Relaxed structures: Pnma SrHfO3(001) on Cmc21 BaMgF4(010)

1 cell of SrHfO3(001) on 2 of BaMgF4(010), with [100] along [001]; the film is strained by +0.9% and −0.2% in the plane and −0.2% along its normal. The learned potential PET-MAD placed the film on the substrate, for up to three pairs of terminations. DFT then relaxed up to 6 Å on each side of the interface, with the rest of the substrate held and the rest of the film rigid, and the same atoms of each slab alone.

The interface (12 Ba, 48 F, 14 Hf, 12 Mg, 42 O and 14 Sr atoms), relaxed in r2SCAN+rVV10:
142
Lattice="0 5.7646 0 -8.217 0 0 0 0 53.76" pbc="T T F"
F -6.163 4.315 6.537
F -2.054 4.315 6.537
F -6.163 1.431 6.913
F -2.054 1.431 6.913
Ba -4.111 2.891 7.401
Ba -0.003 2.891 7.401
Mg -6.162 5.606 7.978
Mg -2.054 5.606 7.978
F -4.109 5.572 8.149
F 0 5.572 8.149
F -6.163 3.886 9.059
F -2.055 3.886 9.059
F -6.163 0.961 9.611
F -2.054 0.961 9.611
F -8.216 2.664 10.439
F -4.108 2.664 10.439
Mg -6.161 2.69 10.582
Mg -2.053 2.69 10.582
Ba -4.109 5.752 11.41
Ba 0 5.752 11.41
F -6.163 4.199 11.768
F -2.054 4.199 11.768
F -6.163 1.515 12.137
F -2.054 1.515 12.137
F -4.109 4.397 13.658
F 0 4.397 13.658
F -4.109 1.317 14.027
F 0 1.317 14.027
Ba -6.163 2.869 14.385
Ba -2.054 2.869 14.385
Mg -4.109 5.569 15.211
Mg 0 5.569 15.211
F -6.163 5.54 15.335
F -2.054 5.54 15.335
F -4.109 3.819 16.141
F 0 3.819 16.141
F -4.109 0.937 16.776
F 0 0.937 16.776
F -6.163 2.657 17.582
F -2.054 2.657 17.582
Mg -4.109 2.687 17.706
Mg 0 2.687 17.706
Ba -6.163 5.752 18.532
Ba -2.054 5.752 18.532
F -4.109 4.199 18.891
F 0 4.199 18.891
F -4.109 1.515 19.259
F 0 1.515 19.259
F -6.163 4.397 20.781
F -2.054 4.397 20.781
F -6.163 1.317 21.149
F -2.054 1.317 21.149
Ba -4.108 2.863 21.521
Ba -0.001 2.863 21.521
Mg -6.164 5.572 22.334
Mg -2.054 5.57 22.334
F -4.11 5.543 22.447
F 0.001 5.542 22.445
F -6.163 3.836 23.312
F -2.055 3.818 23.286
F -6.165 0.983 23.891
F -2.054 0.981 23.881
F -4.111 2.659 24.775
F 0 2.663 24.777
Mg -6.164 2.686 24.927
Mg -2.055 2.687 24.909
Ba -8.207 5.678 25.512
Ba -4.123 5.681 25.51
F -6.163 4.238 26.014
F -2.057 4.264 25.962
F -6.165 1.507 26.495
F -2.056 1.48 26.453
O -8.18 5.523 28.077
O -4.153 5.525 28.076
Sr -2.058 0.963 28.822
Sr -6.167 1 28.94
O -2.058 3.615 28.976
Hf -4.085 3.928 29.203
Hf -0.032 3.927 29.206
O -6.167 3.637 29.294
O -3.978 2.01 30.179
O -0.138 2.008 30.177
O -3.929 4.867 30.887
O -0.188 4.865 30.891
O -6.167 0.784 31.591
Hf -8.204 0.929 31.911
Hf -4.131 0.928 31.91
Sr -2.061 3.623 31.965
Sr -6.166 3.948 32.003
O -2.059 0.995 32.252
O -7.958 2.541 33.175
O -4.377 2.535 33.18
O -7.926 5.434 33.573
O -4.408 5.423 33.565
O -2.058 3.892 34.435
Sr -6.169 1.057 34.787
Hf -4.113 3.801 34.82
Hf -0.005 3.8 34.82
Sr -2.059 0.777 34.853
O -6.169 3.717 35.203
O -3.818 2.177 36.074
O -0.3 2.165 36.065
O -0.298 5.048 36.449
O -3.823 5.058 36.441
O -6.17 0.839 37.312
Hf -4.114 0.919 37.696
Hf -0.005 0.918 37.695
Sr -2.059 3.66 37.663
Sr -6.168 3.939 37.729
O -2.058 1.004 38.08
O -4.406 2.541 38.95
O -7.93 2.553 38.941
O -7.926 5.434 39.324
O -4.408 5.423 39.316
O -2.058 3.892 40.186
Sr -6.169 1.057 40.538
Sr -2.059 0.777 40.604
Hf -4.113 3.801 40.571
Hf -0.005 3.8 40.571
O -6.169 3.717 40.955
O -3.818 2.177 41.825
O -0.3 2.165 41.816
O -0.298 5.048 42.201
O -3.823 5.058 42.193
O -6.169 0.824 43.108
Sr -2.063 3.656 43.418
Sr -6.17 3.97 43.436
Hf -4.106 0.889 43.476
Hf -0.017 0.887 43.475
O -2.06 1.062 43.832
O -7.996 2.688 44.536
O -4.345 2.687 44.539
O -8.052 5.476 45.133
O -4.282 5.476 45.133
Hf -8.181 3.577 46.264
Hf -4.157 3.577 46.266
O -2.058 3.966 46.266
Sr -2.059 0.787 46.373
Sr -6.168 0.808 46.514
O -6.168 3.994 46.657
O -4.066 1.911 47.231
O -0.048 1.91 47.229

The strained slab of Pnma SrHfO3(001) alone (14 Hf, 42 O and 14 Sr atoms), relaxed in r2SCAN+rVV10:
70
Lattice="0 5.7646 0 -8.217 0 0 0 0 33.6" pbc="T T F"
O -8.176 5.634 7.262
O -4.163 5.634 7.26
O -2.06 3.571 7.844
Sr -2.061 0.993 7.947
Sr -6.169 1.011 8.124
O -6.169 3.607 8.248
Hf -4.073 3.979 8.239
Hf -0.048 3.979 8.241
O -3.942 2.082 9.352
O -0.18 2.081 9.352
O -3.887 4.873 9.959
O -0.233 4.872 9.962
O -6.169 0.744 10.658
Hf -8.215 0.911 11.022
Hf -4.123 0.91 11.021
Sr -2.061 3.59 11.066
Sr -6.168 3.912 11.089
O -2.061 0.975 11.385
O -7.937 2.513 12.29
O -4.402 2.506 12.295
O -7.928 5.409 12.679
O -4.41 5.398 12.671
O -2.06 3.867 13.541
Sr -6.171 1.032 13.892
Hf -4.115 3.776 13.926
Hf -0.007 3.775 13.926
Sr -2.061 0.752 13.959
O -6.171 3.692 14.309
O -0.303 2.14 15.17
O -3.82 2.152 15.18
O -3.825 5.033 15.547
O -0.3 5.023 15.555
O -6.172 0.814 16.417
Hf -4.116 0.894 16.802
Hf -0.007 0.893 16.801
Sr -2.061 3.635 16.769
Sr -6.17 3.914 16.834
O -2.06 0.979 17.186
O -7.932 2.528 18.047
O -4.408 2.517 18.055
O -7.928 5.409 18.43
O -4.41 5.398 18.422
O -2.06 3.867 19.292
Sr -6.171 1.032 19.643
Sr -2.061 0.752 19.71
Hf -4.115 3.776 19.677
Hf -0.007 3.775 19.677
O -6.171 3.692 20.06
O -0.303 2.14 20.922
O -3.82 2.152 20.931
O -3.825 5.033 21.298
O -0.3 5.023 21.306
O -6.171 0.799 22.214
Sr -2.065 3.632 22.524
Sr -6.172 3.945 22.542
Hf -4.108 0.864 22.581
Hf -0.019 0.862 22.581
O -2.062 1.037 22.938
O -7.998 2.663 23.641
O -4.347 2.662 23.645
O -8.055 5.452 24.239
O -4.284 5.452 24.239
Hf -8.183 3.552 25.37
Hf -4.159 3.552 25.372
O -2.061 3.941 25.372
Sr -2.062 0.763 25.479
Sr -6.17 0.783 25.62
O -6.17 3.969 25.763
O -4.068 1.886 26.337
O -0.05 1.885 26.335

The interface (12 Ba, 48 F, 14 Hf, 12 Mg, 42 O and 14 Sr atoms), relaxed in r2SCAN+rVV10:
142
Lattice="0 5.7646 0 -8.217 0 0 0 0 53.76" pbc="T T F"
F -6.163 4.315 6.686
F -2.054 4.315 6.686
F -6.163 1.431 7.062
F -2.054 1.431 7.062
Ba -4.111 2.891 7.55
Ba -0.003 2.891 7.55
Mg -6.162 5.606 8.127
Mg -2.054 5.606 8.127
F -4.109 5.572 8.298
F 0 5.572 8.298
F -6.163 3.886 9.208
F -2.055 3.886 9.208
F -6.163 0.961 9.76
F -2.054 0.961 9.76
F -8.216 2.664 10.589
F -4.108 2.664 10.589
Mg -6.161 2.69 10.731
Mg -2.053 2.69 10.731
Ba -4.109 5.752 11.559
Ba 0 5.752 11.559
F -6.163 4.199 11.918
F -2.054 4.199 11.918
F -6.163 1.515 12.286
F -2.054 1.515 12.286
F -4.109 4.397 13.808
F 0 4.397 13.808
F -4.109 1.317 14.176
F 0 1.317 14.176
Ba -6.163 2.869 14.534
Ba -2.054 2.869 14.534
Mg -4.109 5.569 15.361
Mg 0 5.569 15.361
F -6.163 5.54 15.485
F -2.054 5.54 15.485
F -4.109 3.819 16.29
F 0 3.819 16.29
F -4.109 0.937 16.926
F 0 0.937 16.926
F -6.163 2.657 17.731
F -2.054 2.657 17.731
Mg -4.109 2.687 17.855
Mg 0 2.687 17.855
Ba -6.163 5.752 18.681
Ba -2.054 5.752 18.681
F -4.109 4.199 19.04
F 0 4.199 19.04
F -4.109 1.515 19.408
F 0 1.515 19.408
F -6.163 4.397 20.93
F -2.054 4.397 20.93
F -6.163 1.317 21.298
F -2.054 1.317 21.298
Ba -4.108 2.845 21.704
Ba -0.001 2.852 21.694
Mg -2.055 5.584 22.444
F -8.204 5.587 22.531
Mg -6.17 5.574 22.485
F -4.122 5.521 22.552
F -6.205 3.882 23.541
F -1.983 3.985 23.596
F -2.069 1.118 23.852
F -6.144 0.975 24.111
F -4.1 2.783 24.725
F -8.196 2.552 24.947
Mg -2.083 2.627 25.124
Mg -6.107 2.649 25.22
Ba -0.132 5.672 25.433
Ba -4.143 5.409 25.454
F -6.444 4.246 26.231
F -1.879 4.101 26.33
F -2.368 1.164 26.358
F -5.285 1.637 26.828
O -8.201 0.846 27.745
O -4.251 4.445 27.751
Hf -4.319 2.74 28.736
Sr -2.269 5.546 28.713
O -2.275 2.435 28.789
Sr -6.315 5.426 28.806
Hf -0.218 2.439 28.909
O -6.4 2.797 29.076
O -0.428 4.343 29.859
O -4.292 0.953 30.023
O -4.12 3.789 30.4
O -0.287 1.458 30.574
O -6.39 5.413 31.345
Sr -6.317 2.483 31.648
Sr -2.293 2.586 31.612
Hf -4.345 5.408 31.641
Hf -0.199 5.407 31.643
O -2.277 5.496 31.913
O -0.011 3.771 32.85
O -4.621 3.866 33.01
O -8.139 0.903 33.274
O -4.62 0.914 33.266
O -2.27 2.445 34.135
Hf -4.326 2.536 34.52
Hf -0.217 2.537 34.521
Sr -6.381 5.28 34.487
Sr -2.271 5.56 34.554
O -6.382 2.62 34.904
O -4.031 4.16 35.775
O -0.513 4.171 35.765
O -4.035 1.279 36.142
O -0.51 1.289 36.15
O -6.382 5.498 37.012
Sr -6.38 2.398 37.429
Sr -2.271 2.676 37.363
Hf -4.326 5.418 37.397
Hf -0.218 5.419 37.396
O -2.27 5.333 37.78
O -8.142 3.784 38.642
O -4.618 3.796 38.65
O -8.139 0.903 39.025
O -4.62 0.914 39.017
O -2.27 2.445 39.886
Sr -6.381 5.28 40.238
Hf -4.326 2.536 40.271
Hf -0.217 2.537 40.272
Sr -2.271 5.56 40.305
O -6.382 2.62 40.655
O -4.031 4.16 41.526
O -0.513 4.171 41.516
O -4.035 1.279 41.893
O -0.51 1.289 41.901
O -6.39 5.395 42.787
Sr -6.348 2.483 43.155
Sr -2.284 2.64 43.162
Hf -4.325 5.396 43.158
Hf -0.224 5.459 43.169
O -2.275 5.379 43.518
O -0.057 3.651 44.238
O -4.693 1.175 44.469
O -4.497 4.008 44.675
O -8.204 0.835 44.879
O -2.275 2.444 45.896
Hf -0.185 2.746 45.967
Hf -4.38 2.234 46.052
Sr -6.351 5.344 46.149
Sr -2.249 5.441 46.061
O -6.374 2.605 46.349
O -0.296 4.398 46.966
O -4.276 0.593 47.08

The strained slab of Pnma SrHfO3(001) alone (14 Hf, 42 O and 14 Sr atoms), relaxed in r2SCAN+rVV10:
70
Lattice="0 5.7646 0 -8.217 0 0 0 0 33.6" pbc="T T F"
O -4.374 4.452 7.141
O -0.146 0.7 7.191
O -2.285 2.477 7.868
Sr -2.298 5.494 8.019
Sr -6.397 5.421 8.129
Hf -0.25 2.336 8.202
Hf -4.287 2.812 8.155
O -6.382 2.602 8.287
O -0.446 4.247 9.283
O -4.178 0.988 9.445
O -4.051 3.804 9.793
O -0.379 1.421 9.921
O -6.39 5.452 10.667
Sr -6.362 2.457 11.021
Sr -2.264 2.595 11.028
Hf -4.339 5.431 11.027
Hf -0.216 5.39 11.002
O -2.276 5.443 11.36
O -8.198 3.771 12.233
O -4.663 3.859 12.374
O -4.626 0.918 12.642
O -8.145 0.907 12.651
O -2.276 2.449 13.512
Hf -4.331 2.54 13.897
Hf -0.223 2.541 13.898
Sr -6.387 5.284 13.864
Sr -2.277 5.564 13.931
O -6.387 2.624 14.281
O -0.519 4.176 15.142
O -4.036 4.164 15.151
O -4.041 1.283 15.519
O -0.516 1.293 15.527
O -6.388 5.502 16.389
Sr -2.277 2.681 16.74
Sr -6.386 2.402 16.806
Hf -4.332 5.423 16.773
Hf -0.223 5.423 16.773
O -2.276 5.337 17.157
O -8.148 3.788 18.018
O -4.624 3.8 18.027
O -8.145 0.907 18.402
O -4.626 0.918 18.393
O -2.276 2.449 19.263
Hf -4.331 2.54 19.648
Hf -0.223 2.541 19.649
Sr -6.387 5.284 19.615
Sr -2.277 5.564 19.682
O -6.387 2.624 20.032
O -4.036 4.164 20.902
O -0.519 4.176 20.893
O -4.041 1.283 21.27
O -0.516 1.293 21.278
O -6.396 5.399 22.163
Sr -6.354 2.487 22.531
Sr -2.29 2.644 22.539
Hf -4.331 5.401 22.534
Hf -0.229 5.464 22.546
O -2.281 5.384 22.895
O -0.062 3.655 23.615
O -4.699 1.179 23.845
O -4.502 4.012 24.052
O -8.21 0.84 24.256
O -2.281 2.449 25.273
Hf -0.19 2.751 25.344
Hf -4.386 2.238 25.429
Sr -2.255 5.445 25.438
Sr -6.356 5.348 25.526
O -6.38 2.609 25.725
O -0.302 4.402 26.343
O -4.282 0.597 26.457
